Relaxed surfaces of Ru4TiGa5 (P4/nmm)

Miller indices refer to the conventional cell with roughly a = 4.4 Å, c = 14.2 Å. A slab's termination, or an adsorbate's site, needn't be the most stable one. Unless it was free, the lattice is the bulk crystal's, which may come from another functional.

A (001) slab (10 Ga, 8 Ru and 2 Ti atoms), relaxed in r2SCAN with the first 8 atoms held:
20
Lattice="4.4032 0 0 0 4.4032 0 0 0 27.5588" pbc="T T F"
Ga 2.202 0 11.623
Ga 0 2.202 11.623
Ru 0 0 12.888
Ru 2.202 2.202 12.888
Ga 0 2.202 14.449
Ti 2.202 0 14.468
Ru 0 0 15.916
Ru 2.202 2.202 15.916
Ga 0 0 7.423
Ga 2.202 2.202 7.423
Ru 2.202 0 8.727
Ru 0 2.202 8.696
Ga 0 0 10.128
Ga 2.202 2.202 10.128
Ti 0 2.202 17.323
Ga 2.202 0 17.363
Ru 0 0 18.959
Ru 2.202 2.202 18.959
Ga 2.202 0 20.144
Ga 0 2.202 20.121

A (001) slab (10 Ga, 8 Ru and 2 Ti atoms), relaxed in RPBE with the first 10 atoms held:
20
Lattice="4.4693 0 0 0 4.4693 0 0 0 27.7831" pbc="T T F"
Ga 0 0 6.162
Ga 2.235 2.235 6.162
Ru 2.235 0 7.518
Ru 0 2.235 7.482
Ga 0 0 8.93
Ga 2.235 2.235 8.93
Ga 2.235 0 10.482
Ga 0 2.235 10.481
Ru 0 0 11.765
Ru 2.235 2.235 11.765
Ti 2.235 0 13.371
Ga 0 2.235 13.352
Ru 0 0 14.829
Ru 2.235 2.235 14.829
Ga 2.235 0 16.296
Ti 0 2.235 16.256
Ru 0 0 17.912
Ru 2.235 2.235 17.912
Ga 2.235 0 19.134
Ga 0 2.235 19.103

A (001) slab (10 Ga, 8 Ru and 2 Ti atoms), relaxed in RPBE with the first 10 atoms held:
20
Lattice="4.4693 0 0 0 4.4693 0 0 0 27.7831" pbc="T T F"
Ga 2.235 0 6.147
Ga 0 2.235 6.175
Ru 0 0 7.368
Ru 2.235 2.235 7.368
Ga 2.235 0 8.985
Ti 0 2.235 9.024
Ru 0 0 10.451
Ru 2.235 2.235 10.451
Ti 2.235 0 11.916
Ga 0 2.235 11.932
Ru 0 0 13.533
Ru 2.235 2.235 13.533
Ga 2.235 0 14.785
Ga 0 2.235 14.779
Ga 0 0 16.346
Ga 2.235 2.235 16.346
Ru 2.235 0 17.758
Ru 0 2.235 17.799
Ga 0 0 19.114
Ga 2.235 2.235 19.114

A (001) slab with H added as an adsorbate (20 Ga, 1 H, 16 Ru and 4 Ti atoms), relaxed in RPBE with the first 20 atoms held:
41
Lattice="4.4693 4.4693 0 -4.4693 4.4693 0 0 0 27.7831" pbc="T T F"
Ga -2.235 4.469 6.147
Ga 2.235 4.469 6.147
Ga 0 2.235 6.175
Ga 0 6.704 6.175
Ru 0 0 7.368
Ru -2.235 2.235 7.368
Ru 2.235 2.235 7.368
Ru 0 4.469 7.368
Ti 0 2.235 9.024
Ga -2.235 4.469 8.985
Ga 2.235 4.469 8.985
Ti 0 6.704 9.024
Ru 0 0 10.451
Ru -2.235 2.235 10.451
Ru 2.235 2.235 10.451
Ru 0 4.469 10.451
Ga 0 2.235 11.932
Ti -2.235 4.469 11.916
Ti 2.235 4.469 11.916
Ga 0 6.704 11.932
Ru 0 0 13.529
Ru -2.235 2.235 13.525
Ru 2.235 2.235 13.525
Ru 0 4.469 13.529
Ga 0 2.233 14.781
Ga -2.238 4.469 14.785
Ga 2.238 4.469 14.785
Ga 0 6.705 14.781
Ga -2.235 2.235 16.34
Ga 2.235 2.235 16.34
Ga 0 0 16.412
Ga 0 4.469 16.356
Ru 0 2.227 17.785
Ru -2.24 4.469 17.755
Ru 2.24 4.469 17.755
Ru 0 6.712 17.785
Ga -2.235 2.235 19.073
Ga 2.235 2.235 19.073
Ga 0 4.469 19.103
Ga 0 0 19.332
H 0 0 20.912

A (001) slab with H added as an adsorbate (20 Ga, 1 H, 16 Ru and 4 Ti atoms), relaxed in RPBE with the first 20 atoms held:
41
Lattice="4.4693 4.4693 0 -4.4693 4.4693 0 0 0 27.7831" pbc="T T F"
Ga 0 0 6.162
Ga -2.235 2.235 6.162
Ga 2.235 2.235 6.162
Ga 0 4.469 6.162
Ru 0 2.235 7.482
Ru -2.235 4.469 7.518
Ru 2.235 4.469 7.518
Ru 0 6.704 7.482
Ga 0 0 8.93
Ga -2.235 2.235 8.93
Ga 2.235 2.235 8.93
Ga 0 4.469 8.93
Ga 0 2.235 10.481
Ga -2.235 4.469 10.482
Ga 2.235 4.469 10.482
Ga 0 6.704 10.481
Ru 0 0 11.765
Ru -2.235 2.235 11.765
Ru 2.235 2.235 11.765
Ru 0 4.469 11.765
Ga 0 2.235 13.351
Ti -2.234 4.469 13.377
Ti 2.235 4.469 13.372
Ga 0 6.704 13.351
Ru -2.234 2.236 14.825
Ru -4.468 4.469 14.825
Ru -0.001 4.469 14.825
Ru -2.234 6.703 14.825
Ti 0 2.235 16.256
Ga -2.234 4.469 16.337
Ga 2.235 4.469 16.298
Ti 0 6.704 16.256
Ru -2.234 2.259 17.896
Ru -4.445 4.469 17.896
Ru -0.023 4.469 17.896
Ru -2.234 6.68 17.896
Ga 0.001 2.235 19.083
Ga 2.235 4.469 19.065
Ga 0.001 6.704 19.083
Ga -2.234 4.469 19.422
H -2.234 4.469 21.004

A (001) slab with CO added as an adsorbate (1 C, 20 Ga, 1 O, 16 Ru and 4 Ti atoms), relaxed in RPBE with the first 20 atoms held:
42
Lattice="4.4693 4.4693 0 -4.4693 4.4693 0 0 0 27.7831" pbc="T T F"
Ga 0 0 6.162
Ga -2.235 2.235 6.162
Ga 2.235 2.235 6.162
Ga 0 4.469 6.162
Ru 0 2.235 7.482
Ru -2.235 4.469 7.518
Ru 2.235 4.469 7.518
Ru 0 6.704 7.482
Ga 0 0 8.93
Ga -2.235 2.235 8.93
Ga 2.235 2.235 8.93
Ga 0 4.469 8.93
Ga 0 2.235 10.481
Ga -2.235 4.469 10.482
Ga 2.235 4.469 10.482
Ga 0 6.704 10.481
Ru 0 0 11.765
Ru -2.235 2.235 11.765
Ru 2.235 2.235 11.765
Ru 0 4.469 11.765
Ga 0 2.243 13.352
Ti -2.217 4.469 13.364
Ti 2.217 4.469 13.364
Ga 0 6.696 13.352
Ru 0 0 14.843
Ru -2.235 2.235 14.846
Ru 2.235 2.235 14.846
Ru 0 4.47 14.84
Ti 0 2.196 16.268
Ga -2.283 4.469 16.307
Ga 2.283 4.469 16.307
Ti 0 6.743 16.268
Ru 0 4.47 17.759
Ru -2.235 2.235 17.931
Ru 2.235 2.235 17.931
Ru 0 0 18.863
Ga 0 2.447 19.174
Ga -2.022 4.47 19.174
Ga 2.022 4.47 19.174
Ga 0 6.493 19.174
C 0 0 20.708
O 0 0 21.882

A (001) slab with CO added as an adsorbate (1 C, 20 Ga, 1 O, 16 Ru and 4 Ti atoms), relaxed in RPBE with the first 20 atoms held:
42
Lattice="4.4693 4.4693 0 -4.4693 4.4693 0 0 0 27.7831" pbc="T T F"
Ga -2.235 4.469 6.147
Ga 2.235 4.469 6.147
Ga 0 2.235 6.175
Ga 0 6.704 6.175
Ru 0 0 7.368
Ru -2.235 2.235 7.368
Ru 2.235 2.235 7.368
Ru 0 4.469 7.368
Ti 0 2.235 9.024
Ga -2.235 4.469 8.985
Ga 2.235 4.469 8.985
Ti 0 6.704 9.024
Ru 0 0 10.451
Ru -2.235 2.235 10.451
Ru 2.235 2.235 10.451
Ru 0 4.469 10.451
Ga 0 2.235 11.932
Ti -2.235 4.469 11.916
Ti 2.235 4.469 11.916
Ga 0 6.704 11.932
Ru 0 4.491 13.52
Ru -2.212 6.704 13.52
Ru 2.212 6.704 13.52
Ru 0 8.916 13.52
Ga 0 2.234 14.69
Ga -2.235 4.469 14.794
Ga 2.234 4.469 14.794
Ga 0 6.704 14.874
Ga -0.002 0.089 16.419
Ga -2.145 2.233 16.419
Ga 2.143 2.233 16.418
Ga -0.002 4.377 16.418
Ru -2.237 4.466 17.757
Ru 2.233 4.467 17.757
Ru -0.003 6.701 17.826
Ga -0.004 4.626 19.23
Ga -2.078 6.7 19.23
Ga 2.07 6.7 19.232
Ga -0.004 8.774 19.232
Ru -0.004 2.23 19.631
C -0.003 2.231 21.482
O -0.001 2.233 22.651

A (001) slab (20 Ga, 16 Ru and 4 Ti atoms), relaxed in RPBE with the first 20 atoms held:
40
Lattice="4.4693 4.4693 0 -4.4693 4.4693 0 0 0 27.7831" pbc="T T F"
Ga 0 0 6.162
Ga -2.235 2.235 6.162
Ga 2.235 2.235 6.162
Ga 0 4.469 6.162
Ru 0 2.235 7.482
Ru -2.235 4.469 7.518
Ru 2.235 4.469 7.518
Ru 0 6.704 7.482
Ga 0 0 8.93
Ga -2.235 2.235 8.93
Ga 2.235 2.235 8.93
Ga 0 4.469 8.93
Ga 0 2.235 10.481
Ga -2.235 4.469 10.482
Ga 2.235 4.469 10.482
Ga 0 6.704 10.481
Ru 0 0 11.765
Ru -2.235 2.235 11.765
Ru 2.235 2.235 11.765
Ru 0 4.469 11.765
Ga 0 2.235 13.351
Ti -2.235 4.469 13.371
Ti 2.235 4.469 13.371
Ga 0 6.704 13.351
Ru 0 0 14.83
Ru -2.235 2.235 14.83
Ru 2.235 2.235 14.83
Ru 0 4.47 14.83
Ti 0 2.235 16.258
Ga -2.234 4.469 16.299
Ga 2.234 4.469 16.299
Ti 0 6.704 16.258
Ru 0 0 17.916
Ru -2.235 2.235 17.915
Ru 2.235 2.235 17.915
Ru 0 4.47 17.916
Ga 0 2.235 19.108
Ga -2.235 4.47 19.135
Ga 2.235 4.47 19.135
Ga 0 6.705 19.108
